Relaxed point defects in Mg2Pt6B (P4/mmm)

Each is one defect in a periodic cell, named by the atoms that it adds and removes. Nearby atoms may have rearranged, and its site needn't be the most stable one. Unless it was free, the lattice is the bulk crystal's, which may come from another functional.

One interstitial Ne atom (B8Mg16NePt48), relaxed in r2SCAN with the lattice free:
73
Lattice="-8.2798 -0.024 -7.7897 -0.024 -8.2798 7.7897 -16.5658 16.5658 -15.5205" pbc="T T T"
Pt -22.79 14.466 -21.248
Pt -22.809 12.413 -19.386
Mg -20.542 12.388 -17.689
B -18.664 14.509 -15.564
B -18.649 10.32 -15.539
Pt -18.63 12.412 -15.507
Pt -16.567 14.476 -15.507
Pt -22.675 8.256 -15.413
Pt -20.715 10.216 -15.413
Pt -18.654 6.196 -13.483
Pt -14.495 6.169 -13.503
Mg -20.706 8.248 -13.459
Pt -18.645 10.356 -13.458
Pt -14.509 10.355 -13.462
Mg -16.572 12.417 -13.5
Mg -16.581 8.428 -13.388
Pt -16.556 6.16 -11.691
Pt -20.725 6.205 -11.64
Pt -18.663 8.266 -11.64
Pt -14.485 8.268 -11.647
Pt -12.423 10.33 -11.647
Pt -16.592 10.375 -11.596
Mg -16.567 8.107 -9.9
Mg -16.577 4.118 -9.787
Mg -12.437 4.117 -9.805
Pt -18.639 6.18 -9.825
Pt -14.503 6.179 -9.829
Mg -12.442 8.287 -9.828
Pt -14.494 10.339 -9.805
Pt -12.424 1.936 -7.895
Pt -12.433 6.319 -7.874
Pt -10.473 8.279 -7.874
Pt -16.581 2.059 -7.781
B -10.234 2.17 -7.778
Pt -14.518 4.122 -7.781
B -10.246 6.091 -7.765
Pt -10.468 -0.021 -7.662
B -14.485 2.026 -7.723
B -14.499 6.215 -7.749
Pt -10.875 4.127 -7.477
Pt -8.282 6.72 -7.477
Mg -8.287 -0.033 -5.751
Pt -10.36 -2.098 -5.721
Mg -12.468 0.01 -5.711
Pt -10.348 2.06 -5.713
Pt -6.236 2.081 -5.743
Mg -12.606 4.147 -5.598
Mg -8.268 4.113 -5.562
Pt -10.39 -4.151 -3.885
Pt -12.446 -2.102 -3.887
Pt -8.307 -2.068 -3.885
Pt -10.357 -0.013 -3.887
Pt -6.226 -0.018 -3.88
Pt -8.275 2.037 -3.882
Pt -4.136 2.071 -3.88
Pt -10.339 4.122 -3.901
Pt -6.192 4.12 -3.882
Mg -8.314 -4.144 -2.205
Pt -6.234 -2.091 -2.054
Mg -4.114 -0.041 -2.056
Pt -10.347 -2.112 -2.024
Mg -8.296 0.002 -2.016
Pt -10.358 2.068 -2.04
Pt -6.222 2.067 -2.046
Pt -8.301 -6.751 -0.29
Pt -5.707 -4.158 -0.29
Pt -6.115 -0.01 -0.105
B -6.337 -6.122 -0.002
Ne -8.303 -4.155 0.011
B -6.349 -2.201 0.011
Pt -4.158 -1.967 0.128
Mg -4.146 -4.148 2.038
Pt -2.088 -6.2 5.736
